Relaxed crystal structures

ZnGaSi2P4 (R-3m), relaxed in r2SCAN+rVV10:
{"group": "R-3m", "cell": {"a": 3.504, "c": 35.49}, "sites": [["Zn", "3a", 0, 0, 0], ["Ga", "3b", 0, 0, 0.5], ["Si", "6c", 0, 0, 0.0827], ["P", "6c", 0, 0, 0.2104], ["P", "6c", 0, 0, 0.3797]]}

ZnGaSi2P4 (P21/m), relaxed in r2SCAN+rVV10:
{"group": "P2_1/m", "cell": {"a": 6.465, "b": 3.71, "c": 26.055, "beta": 90.54}, "sites": [["Si", "2e", 0.2571, 0.25, 0.047], ["Ga", "2e", 0.7429, 0.75, 0.0451], ["P", "2e", 0.5797, 0.25, 0.0832], ["P", "2e", 0.088, 0.75, 0.0772], ["Si", "2e", 0.5867, 0.25, 0.1725], ["Zn", "2e", 0.074, 0.75, 0.1685], ["P", "2e", 0.9094, 0.25, 0.1992], ["P", "2e", 0.4145, 0.75, 0.1982], ["Ga", "2e", 0.9117, 0.25, 0.2909], ["Zn", "2e", 0.4106, 0.75, 0.2895], ["P", "2e", 0.2469, 0.25, 0.3181], ["P", "2e", 0.7411, 0.75, 0.3201], ["Si", "2e", 0.2457, 0.25, 0.4036], ["Si", "2e", 0.7499, 0.75, 0.4057], ["P", "2e", 0.5802, 0.25, 0.4394], ["P", "2e", 0.0841, 0.75, 0.4403]]}

ZnGaSi2P4 (C2), relaxed in r2SCAN+rVV10:
{"group": "C2", "cell": {"a": 35.323, "b": 5.348, "c": 13.532, "beta": 105.67}, "sites": [["Si", "2a", 0, 0, 0], ["Zn", "4c", 0.016, 0.4968, 0.8156], ["Si", "4c", 0.0329, 0.0042, 0.6329], ["Si", "4c", 0.0467, 0.4813, 0.4552], ["Ga", "4c", 0.0622, -0.0203, 0.2806], ["Si", "4c", 0.0752, 0.4877, 0.092], ["Zn", "4c", 0.0914, -0.0106, 0.9095], ["Si", "4c", 0.1064, 0.5054, 0.7186], ["Si", "4c", 0.1367, 0.4982, 0.3706], ["Zn", "4c", 0.1505, -0.0104, 0.1797], ["Si", "4c", 0.1657, 0.4848, -0.0029], ["Ga", "4c", 0.1802, -0.0115, 0.8086], ["Si", "4c", 0.1941, 0.4897, 0.6306], ["Ga", "4c", 0.2112, -0.0109, 0.4593], ["Zn", "4c", 0.2247, 0.4909, 0.2735], ["Ga", "4c", 0.2437, -0.0072, 0.0957], ["Si", "2b", 0, 0.7408, 0.5], ["P", "4c", 0.0141, 0.2316, 0.3219], ["P", "4c", 0.0303, 0.7478, 0.1329], ["P", "4c", 0.0453, 0.2402, 0.9578], ["P", "4c", 0.0618, 0.7525, 0.7659], ["P", "4c", 0.0797, 0.2321, 0.588], ["P", "4c", 0.0926, 0.7339, 0.4217], ["P", "4c", 0.1058, 0.2559, 0.2311], ["P", "4c", 0.1202, 0.7197, 0.0435], ["P", "4c", 0.1345, 0.2576, 0.8575], ["P", "4c", 0.1482, 0.7495, 0.6648], ["P", "4c", 0.1622, 0.2345, 0.5019], ["P", "4c", 0.1788, 0.7426, 0.3204], ["P", "4c", 0.1955, 0.2467, 0.1293], ["P", "4c", 0.21, 0.7422, 0.9559], ["P", "4c", 0.2266, 0.2436, 0.7628], ["P", "4c", 0.2417, 0.7253, 0.5958]]}

ZnGaSi2P4 (C2), relaxed in r2SCAN+rVV10:
{"group": "C2", "cell": {"a": 21.95, "b": 5.302, "c": 22.772, "beta": 111.83}, "sites": [["Si", "2a", 0, 0, 0], ["Ga", "4c", 0.3955, -0.0088, 0.0316], ["Ga", "4c", 0.7902, -0.0111, 0.0631], ["Zn", "4c", 0.1839, 0.0008, 0.0926], ["Ga", "4c", 0.5778, 0.0088, 0.1238], ["Zn", "4c", 0.9701, -0.0031, 0.156], ["Si", "4c", 0.3645, -0.0032, 0.189], ["Si", "4c", 0.7623, -0.001, 0.2197], ["Si", "4c", 0.158, -0.0059, 0.2463], ["Zn", "4c", 0.5503, -0.0011, 0.275], ["Si", "4c", 0.9373, -0.005, 0.3058], ["Si", "4c", 0.7311, -0.0012, 0.3631], ["Zn", "4c", 0.1211, -0.0048, 0.3959], ["Si", "4c", 0.5105, -0.007, 0.4215], ["Si", "4c", 0.9081, 0.015, 0.454], ["Ga", "4c", 0.3022, 0.0142, 0.4809], ["Si", "2b", 0, 0.7516, 0.5], ["P", "4c", 0.1968, 0.2456, 0.0148], ["P", "4c", 0.5904, 0.2597, 0.0441], ["P", "4c", 0.9874, 0.236, 0.0773], ["P", "4c", 0.3812, 0.2245, 0.1129], ["P", "4c", 0.775, 0.2438, 0.1435], ["P", "4c", 0.173, 0.2521, 0.1722], ["P", "4c", 0.5662, 0.2686, 0.2017], ["P", "4c", 0.9543, 0.2512, 0.2333], ["P", "4c", 0.3485, 0.2346, 0.2665], ["P", "4c", 0.752, 0.2651, 0.2942], ["P", "4c", 0.1432, 0.2412, 0.3208], ["P", "4c", 0.5272, 0.2472, 0.3491], ["P", "4c", 0.9179, 0.2594, 0.3759], ["P", "4c", 0.3218, 0.2619, 0.4042], ["P", "4c", 0.713, 0.2383, 0.4368], ["P", "4c", 0.1036, 0.265, 0.4698]]}

ZnGaSi2P4 (C2), relaxed in r2SCAN+rVV10:
{"group": "C2", "cell": {"a": 26.516, "b": 5.338, "c": 20.186, "beta": 120.16}, "sites": [["Si", "2a", 0, 0, 0], ["Zn", "4c", 0.3927, -0.0054, 0.8746], ["Zn", "4c", 0.7872, -0.0116, 0.755], ["Ga", "4c", 0.1821, 0.0127, 0.6304], ["Si", "4c", 0.5766, 0.0076, 0.5133], ["Si", "4c", 0.9715, -0.0192, 0.3941], ["Zn", "4c", 0.3624, -0.0092, 0.2736], ["Si", "4c", 0.7566, -0.0081, 0.1527], ["Si", "4c", 0.1522, -0.0039, 0.0327], ["Ga", "4c", 0.5462, -0.0174, 0.9104], ["Ga", "4c", 0.9376, -0.0069, 0.7801], ["Si", "4c", 0.3344, -0.0003, 0.662], ["Si", "4c", 0.7279, -0.0014, 0.5429], ["Si", "4c", 0.5195, -0.016, 0.3096], ["Ga", "4c", 0.9076, -0.0138, 0.1819], ["Zn", "4c", 0.3006, -0.0039, 0.0601], ["Si", "2b", 0, 0.2448, 0.5], ["P", "4c", 0.3948, 0.2518, 0.3824], ["P", "4c", 0.7868, 0.2299, 0.2568], ["P", "4c", 0.1824, 0.242, 0.1364], ["P", "4c", 0.5755, 0.2554, 0.0173], ["P", "4c", 0.9689, 0.2306, 0.8942], ["P", "4c", 0.3621, 0.2365, 0.7656], ["P", "4c", 0.7598, 0.2478, 0.6474], ["P", "4c", 0.1498, 0.2691, 0.5222], ["P", "4c", 0.5494, 0.2564, 0.4092], ["P", "4c", 0.9429, 0.2418, 0.2915], ["P", "4c", 0.3301, 0.2495, 0.1666], ["P", "4c", 0.7248, 0.2401, 0.0482], ["P", "4c", 0.1242, 0.2336, 0.9275], ["P", "4c", 0.5152, 0.2234, 0.7976], ["P", "4c", 0.9049, 0.2405, 0.6685], ["P", "4c", 0.3048, 0.2577, 0.5593]]}

ZnGaSi2P4 (C2), relaxed in r2SCAN+rVV10:
{"group": "C2", "cell": {"a": 28.455, "b": 5.343, "c": 18.727, "beta": 120.04}, "sites": [["Si", "2a", 0, 0, 0], ["Ga", "4c", 0.0153, 0.4757, 0.1532], ["Ga", "4c", 0.033, -0.0069, 0.3068], ["Si", "4c", 0.0478, 0.4943, 0.4561], ["Si", "4c", 0.0629, -0.0286, 0.6031], ["Zn", "4c", 0.0755, 0.4754, 0.7524], ["Si", "4c", 0.0916, -0.0244, 0.9105], ["Zn", "4c", 0.1061, 0.4805, 0.0606], ["Zn", "4c", 0.1225, -0.0227, 0.2138], ["Si", "4c", 0.138, 0.4849, 0.3712], ["Si", "4c", 0.1661, 0.4699, 0.6598], ["Zn", "4c", 0.1809, -0.0255, 0.8175], ["Ga", "4c", 0.1967, 0.4884, 0.9703], ["Si", "4c", 0.2128, -0.0334, 0.1257], ["Ga", "4c", 0.2316, 0.492, 0.282], ["Si", "4c", 0.2436, -0.0193, 0.4282], ["Si", "2b", 0, 0.2337, 0.5], ["P", "4c", 0.0145, 0.7417, 0.6465], ["P", "4c", 0.0338, 0.222, 0.8057], ["P", "4c", 0.0447, 0.7449, 0.9552], ["P", "4c", 0.0605, 0.2268, 0.1056], ["P", "4c", 0.0794, 0.7205, 0.2641], ["P", "4c", 0.0951, 0.2405, 0.4188], ["P", "4c", 0.1106, 0.7435, 0.5585], ["P", "4c", 0.1223, 0.2218, 0.706], ["P", "4c", 0.1329, 0.7314, 0.8627], ["P", "4c", 0.1529, 0.2144, 0.0182], ["P", "4c", 0.1688, 0.7243, 0.1686], ["P", "4c", 0.182, 0.2333, 0.3254], ["P", "4c", 0.1961, 0.7454, 0.473], ["P", "4c", 0.2058, 0.2351, 0.6055], ["P", "4c", 0.2253, 0.7136, 0.7689], ["P", "4c", 0.2419, 0.2399, 0.9202]]}

ZnGaSi2P4 (C2), relaxed in r2SCAN+rVV10:
{"group": "C2", "cell": {"a": 11.872, "b": 5.327, "c": 39.072, "beta": 91.9}, "sites": [["Si", "2a", 0, 0, 0], ["Zn", "4c", 0.3013, 0.0034, 0.0305], ["Si", "4c", 0.6008, -0.0025, 0.0601], ["Zn", "4c", 0.9038, 0.0073, 0.0916], ["Si", "4c", 0.2057, 0.0018, 0.1204], ["Ga", "4c", 0.5089, -0.0034, 0.1529], ["Zn", "4c", 0.8117, 0.0035, 0.1823], ["Ga", "4c", 0.1194, 0.0005, 0.2146], ["Si", "4c", 0.4227, 0.0019, 0.2447], ["Ga", "4c", 0.7291, 0.0031, 0.2767], ["Zn", "4c", 0.0317, 0.0007, 0.3063], ["Ga", "4c", 0.3372, 0.0082, 0.3398], ["Si", "4c", 0.6442, 0.0063, 0.3691], ["Si", "4c", 0.9439, -0.0006, 0.398], ["Si", "4c", 0.5444, 0.0044, 0.4546], ["Si", "4c", 0.8446, 0.037, 0.4859], ["Si", "2b", 0, 0.7734, 0.5], ["P", "4c", 0.6478, 0.2506, 0.0158], ["P", "4c", 0.9537, 0.2462, 0.0448], ["P", "4c", 0.2498, 0.2563, 0.0761], ["P", "4c", 0.5573, 0.2474, 0.1056], ["P", "4c", 0.8529, 0.2639, 0.1359], ["P", "4c", 0.1609, 0.2349, 0.166], ["P", "4c", 0.465, 0.2475, 0.1999], ["P", "4c", 0.7755, 0.255, 0.2303], ["P", "4c", 0.0715, 0.2623, 0.26], ["P", "4c", 0.3811, 0.2383, 0.2904], ["P", "4c", 0.6838, 0.2486, 0.324], ["P", "4c", 0.9955, 0.2522, 0.3542], ["P", "4c", 0.2903, 0.2616, 0.3866], ["P", "4c", 0.5998, 0.2662, 0.4126], ["P", "4c", 0.8915, 0.2669, 0.4394], ["P", "4c", 0.2014, 0.275, 0.4685]]}

ZnGaSi2P4 (P1), relaxed in r2SCAN+rVV10:
{"group": "P1", "cell": {"a": 6.478, "b": 5.35, "c": 39.164, "alpha": 89.98, "beta": 91.12, "gamma": 114.4}, "sites": [["Si", "1a", 0, 0, 0], ["Ga", "1a", 0.606, 0.3059, 0.0313], ["Zn", "1a", 0.2153, 0.6097, 0.0623], ["Ga", "1a", 0.8239, 0.9144, 0.0929], ["Si", "1a", 0.4305, 0.2168, 0.1241], ["Ga", "1a", 0.0385, 0.5213, 0.1553], ["Zn", "1a", 0.6467, 0.8251, 0.1859], ["Ga", "1a", 0.2551, 0.129, 0.2172], ["Si", "1a", 0.861, 0.4315, 0.2479], ["Ga", "1a", 0.4717, 0.7379, 0.2794], ["Zn", "1a", 0.0754, 0.037, 0.3091], ["Ga", "1a", 0.6835, 0.3486, 0.3427], ["Si", "1a", 0.2954, 0.6522, 0.3715], ["Si", "1a", 0.8941, 0.945, 0.4006], ["Si", "1a", 0.0906, 0.5491, 0.457], ["Si", "1a", 0.6886, 0.8812, 0.4882], ["Si", "1a", 0.3082, 0.1907, 0.5163], ["Si", "1a", 0.9083, 0.4587, 0.5475], ["Si", "1a", 0.1034, 0.0509, 0.604], ["Si", "1a", 0.7007, 0.359, 0.6327], ["Ga", "1a", 0.3174, 0.6638, 0.6614], ["Zn", "1a", 0.9213, 0.9541, 0.6947], ["Zn", "1a", 0.5283, 0.2633, 0.7244], ["Si", "1a", 0.1406, 0.5767, 0.7548], ["Si", "1a", 0.7489, 0.8777, 0.7852], ["Zn", "1a", 0.3549, 0.1807, 0.8151], ["Zn", "1a", 0.964, 0.4851, 0.846], ["Si", "1a", 0.5739, 0.7894, 0.8765], ["Si", "1a", 0.1787, 0.097, 0.9074], ["Zn", "1a", 0.7882, 0.4055, 0.938], ["Ga", "1a", 0.3937, 0.7044, 0.9686], ["P", "1a", 0.9139, 0.2004, 0.0445], ["P", "1a", 0.517, 0.501, 0.079], ["P", "1a", 0.1355, 0.8257, 0.109], ["P", "1a", 0.7261, 0.1213, 0.1386], ["P", "1a", 0.3445, 0.4137, 0.1689], ["P", "1a", 0.9483, 0.7169, 0.2028], ["P", "1a", 0.5672, 0.0395, 0.2328], ["P", "1a", 0.1573, 0.3386, 0.2626], ["P", "1a", 0.7745, 0.624, 0.2931], ["P", "1a", 0.3783, 0.9356, 0.3264], ["P", "1a", 0.9993, 0.2498, 0.3565], ["P", "1a", 0.5866, 0.5535, 0.389], ["P", "1a", 0.2057, 0.8667, 0.4148], ["P", "1a", 0.7851, 0.1578, 0.4415], ["P", "1a", 0.4039, 0.4765, 0.4707], ["Si", "1a", -0.0014, 0.772, 0.5021], ["P", "1a", 0.594, 0.0723, 0.5334], ["P", "1a", 0.213, 0.3727, 0.5625], ["P", "1a", 0.7926, 0.6617, 0.589], ["P", "1a", 0.4108, 0.968, 0.6148], ["P", "1a", -0.0029, 0.2522, 0.6475], ["P", "1a", 0.6181, 0.5531, 0.6776], ["P", "1a", 0.2259, 0.8508, 0.7102], ["P", "1a", 0.8433, 0.1772, 0.7423], ["P", "1a", 0.4443, 0.4938, 0.7707], ["P", "1a", 0.0444, 0.7755, 0.7994], ["P", "1a", 0.6595, 0.0689, 0.8316], ["P", "1a", 0.2764, 0.3919, 0.8641], ["P", "1a", 0.878, 0.7098, 0.8924], ["P", "1a", 0.4784, 0.9964, 0.9209], ["P", "1a", 0.0889, 0.2834, 0.954], ["P", "1a", 0.7036, 0.6109, 0.9853], ["P", "1a", 0.294, 0.9035, 0.0149]]}

ZnSiP2 (P-4m2), no spin, relaxed in r2SCAN+rVV10:
{"group": "P-4m2", "cell": {"a": 3.711, "c": 5.439}, "sites": [["Zn", "1a", 0, 0, 0], ["Si", "1c", 0.5, 0.5, 0.5], ["P", "2g", 0, 0.5, 0.2573]]}

ZnGaSi2P4 (C2), relaxed in r2SCAN+rVV10:
{"group": "C2", "cell": {"a": 11.847, "b": 5.458, "c": 18.918, "beta": 98.75}, "sites": [["Zn", "4c", 0.108, -0.0084, 0.222], ["Zn", "4c", 0.1586, 0, 0.033], ["Ga", "4c", 0.077, 0.5137, 0.7172], ["Ga", "4c", 0.2417, 0.4882, 0.3549], ["Si", "4c", 0.0254, 0.4998, 0.9058], ["Si", "4c", 0.0597, 0.0133, 0.4115], ["Si", "4c", 0.1109, 0.447, 0.5188], ["Si", "4c", 0.2093, 0.9942, 0.842], ["P", "2a", 0, 0.2625, 0], ["P", "2b", 0, 0.8035, 0.5], ["P", "4c", 0.054, 0.2463, 0.8144], ["P", "4c", 0.0847, 0.7526, 0.322], ["P", "4c", 0.0979, 0.2471, 0.6232], ["P", "4c", 0.1329, 0.7278, 0.1267], ["P", "4c", 0.1783, 0.7503, 0.9337], ["P", "4c", 0.2255, 0.2049, 0.4473], ["P", "4c", 0.2626, 0.2608, 0.2512]]}
